Relaxed surfaces of Ga2BeSiN4 (I-4)

Miller indices refer to the conventional cell with roughly a = 4.3 Å, c = 8.5 Å. A slab's termination, or an adsorbate's site, needn't be the most stable one. Unless it was free, the lattice is the bulk crystal's, which may come from another functional.

A (102) slab (7 Be, 14 Ga, 28 N and 7 Si atoms), relaxed in r2SCAN with the first 24 atoms held:
56
Lattice="4.2894 0 0 0 12.056 0 0 0 23.189" pbc="T T F"
N 3.232 10.622 9.984
N 3.365 1.452 10.085
Be 0 2.976 10.081
Ga 0 5.99 10.081
N 3.069 7.501 10.064
Ga 0 9.004 10.081
Si 0 12.018 10.081
N 3.202 4.384 10.192
N 1.088 3.068 11.491
Ga 2.145 1.45 11.588
Si 2.145 4.464 11.588
N 1.22 5.953 11.592
Be 2.145 7.478 11.588
Ga 2.145 10.492 11.588
N 0.924 12.003 11.571
N 1.057 8.886 11.698
N 3.232 7.57 12.997
Ga 0 2.937 13.095
N 3.069 4.449 13.078
Ga 0 5.951 13.095
Si 0 8.965 13.095
N 3.365 10.455 13.099
Be 0 11.979 13.095
N 3.202 1.332 13.205
N 3.325 1.626 6.981
N 3.064 10.522 6.994
N 3.442 4.542 7.087
N 3.216 7.377 7.199
Ga 4.075 9.006 7.21
Ga 4.099 11.984 7.179
Si 4.101 3.062 7.334
Be 4.107 6.033 7.336
Ga 2.148 4.552 8.513
N 1.083 6.12 8.479
Si 2.151 7.516 8.52
N 1.221 9.006 8.534
Be 2.144 10.503 8.501
Ga 2.143 1.455 8.556
N 1.006 2.997 8.55
N 1.066 11.937 8.656
N 1.12 0.014 14.549
Si 2.155 1.404 14.639
N 1.234 2.907 14.646
N 0.939 8.941 14.579
Be 2.123 4.416 14.653
N 1.092 5.812 14.732
Ga 2.135 7.456 14.663
Ga 2.164 10.431 14.692
Si 4.081 5.937 15.856
Be 4.091 8.906 15.879
Ga 4.119 2.953 15.951
Ga 4.109 11.857 15.965
N 3.125 1.399 16.081
N 3.223 4.534 16.073
N 3.418 7.42 16.098
N 3.294 10.265 16.214

A (110) slab (8 Be, 16 Ga, 32 N and 8 Si atoms), relaxed in r2SCAN:
64
Lattice="6.0662 0 0 0 8.4705 0 0 0 26.0723" pbc="T T F"
N 4.629 1.364 6.851
N 0.226 5.622 7.247
Ga 5.622 0.001 7.275
Be 0.04 4.14 7.339
N 2.918 7.119 8.29
Si 4.543 2.13 8.389
Ga 4.639 6.226 8.433
Si 1.358 6.335 8.424
N 6.035 3.086 8.484
N 3.23 3.225 8.536
Ga 1.668 2.307 8.735
N 0.123 7.564 8.752
N 4.61 1.052 9.832
Be 3.051 4.259 9.945
N 1.566 5.275 9.857
Ga 3.05 8.348 9.85
Be 6.051 0.077 10.075
N 1.474 1.04 10.142
Ga 0.002 4.214 10.109
N 4.483 5.275 10.128
N 2.908 3.158 11.42
Ga 4.512 2.067 11.486
Ga 1.518 6.348 11.483
Si 4.557 6.349 11.522
N 5.952 7.409 11.451
Si 1.539 2.082 11.568
N 3.151 7.385 11.566
N 0.104 3.091 11.651
N 4.654 5.286 12.921
N 1.622 1.038 12.958
Ga 3.038 4.229 13.011
Be 3.039 8.437 13.01
Be 6.06 4.202 13.063
N 1.411 5.274 13.114
Ga 6.061 8.464 13.061
N 4.446 1.051 13.152
N 2.929 7.326 14.421
N 5.949 3.15 14.506
Si 1.494 6.317 14.504
Ga 1.515 2.113 14.59
Si 4.542 2.114 14.55
N 3.147 3.174 14.622
Ga 4.588 6.302 14.586
N 0.125 7.394 14.653
N 4.616 1.039 15.944
N 1.559 5.276 15.93
Be 3.048 4.312 15.998
Ga 3.031 8.449 15.963
Be 6.048 0.024 16.127
N 1.467 1.04 16.215
Ga 6.049 4.113 16.222
N 4.489 5.287 16.241
N 2.91 3.329 17.32
Ga 1.365 6.542 17.337
N 5.869 7.461 17.536
Ga 4.46 1.991 17.639
Si 1.675 2.099 17.648
N 3.064 7.321 17.588
Si 4.556 6.365 17.683
N 0.115 2.883 17.782
Be 2.993 8.375 18.734
N 2.807 1.387 18.825
Ga 3.477 4.236 18.798
N 4.47 5.599 19.221

A (112) slab (5 Be, 10 Ga, 20 N and 5 Si atoms), relaxed in r2SCAN with the first 16 atoms held:
40
Lattice="5.2093 0 0 0 6.0662 0 0 0 26.2417" pbc="T T F"
N 0.876 1.61 11.874
N 3.483 5.951 11.902
N 3.374 3.148 12.054
N 0.742 4.456 12.061
Ga 1.677 0 12.589
Ga 4.282 1.517 12.589
Be 1.677 3.033 12.589
Si 4.282 4.55 12.589
N 4.32 4.643 14.34
N 1.717 2.918 14.368
N 1.608 0.115 14.52
N 4.185 1.423 14.527
Be 5.121 0 15.055
Si 2.516 1.517 15.055
Ga 5.121 3.033 15.055
Ga 2.516 4.55 15.055
N 1.917 5.97 6.996
N 1.708 3.192 7.173
N 4.319 4.348 7.172
Si 2.687 4.522 7.615
Ga 0.165 5.753 7.611
Ga 2.299 1.558 7.681
Be 0.199 3.307 7.778
N 0.04 2.908 9.445
N 2.66 4.66 9.429
N 5.137 0.134 9.525
N 2.514 1.429 9.612
Si 0.842 1.514 10.128
Ga 3.436 3.052 10.116
Ga 0.873 4.56 10.135
Be 3.437 6.061 10.095
N 2.601 1.643 16.78
N 5.015 5.959 16.797
N 2.463 4.355 16.917
Be 3.414 3.045 17.197
N 5.115 3.173 17.273
Ga 0.818 1.4 17.641
Si 0.861 4.76 17.576
Ga 3.211 6.021 17.596
N 1.559 5.959 18.706

A (103) slab (10 Be, 20 Ga, 40 N and 10 Si atoms), relaxed in r2SCAN with the first 30 atoms held:
80
Lattice="7.9959 0 0 2.3011 8.2645 0 0 0 25.7321" pbc="T T F"
N 3.845 0.058 10.891
N 4.995 4.191 10.891
Ga 6.241 2.715 11.097
Ga 7.392 6.847 11.097
N 8 3.492 11.376
N 9.15 7.624 11.376
Ga 1.093 1.922 11.687
Ga 2.243 6.054 11.687
N 2.924 2.51 11.908
N 4.074 6.642 11.908
Si 3.94 1.129 12.276
Si 5.091 5.261 12.276
N 5.595 1.628 12.572
N 6.745 5.76 12.572
Be 6.788 0.336 12.866
Be 7.938 4.469 12.866
N 0.393 1.019 13.25
N 1.544 5.152 13.25
Ga 2.79 3.676 13.456
Ga 3.94 7.808 13.456
N 3.398 0.321 13.735
N 4.548 4.453 13.735
Ga 5.637 2.883 14.045
Ga 6.788 7.015 14.045
N 7.468 3.471 14.266
N 8.619 7.603 14.266
Si 8.485 2.09 14.635
Si 9.635 6.222 14.635
N 2.143 2.589 14.93
N 3.294 6.721 14.93
Ga 2.79 7.094 6.994
N 1.773 0.193 7.059
N 3.093 5.112 7.201
Si 3.996 3.738 7.672
N 5.645 3.822 7.858
Si 5.254 7.566 7.869
N 6.872 7.836 7.89
Be 6.8 2.768 8.384
Ga 1.548 1.753 8.504
N 8.359 3.19 8.518
Be 7.992 6.794 8.455
N 9.609 7.258 8.532
N 3.349 2.452 8.617
Ga 2.861 5.793 9.001
N 4.636 6.606 9.14
Ga 4.536 1.014 9.215
Ga 5.774 5.07 9.303
N 6.353 1.535 9.504
N 7.577 5.644 9.567
Si 7.412 0.179 9.896
Si 8.544 4.2 9.871
N 1.066 0.67 10.144
N 2.197 4.687 10.3
Be 4.56 7.664 10.577
Be 3.397 3.559 10.693
Be 3.319 1.33 15.2
Be 4.477 5.423 15.254
N 4.895 2.005 15.608
N 6.068 6.056 15.567
Ga 6.17 0.576 15.809
Ga 7.299 4.583 15.927
N 7.935 1.258 16.063
N 9.076 5.396 16.073
N 2.855 0.289 16.501
Ga 2.206 3.892 16.547
Ga 3.307 7.969 16.475
N 4.069 4.423 16.849
Si 6.186 7.166 16.876
Si 5.107 2.988 17.133
N 7.884 7.629 17.195
Be 7.962 2.45 17.342
N 6.707 3.451 17.304
Be 9.18 6.543 17.314
Ga 2.685 1.631 17.925
N 1.397 2.876 17.929
N 2.598 6.99 17.949
Ga 4.092 5.929 18.167
N 4.463 1.977 18.49
N 5.779 6.801 18.511
Ga 4.765 0.147 18.728
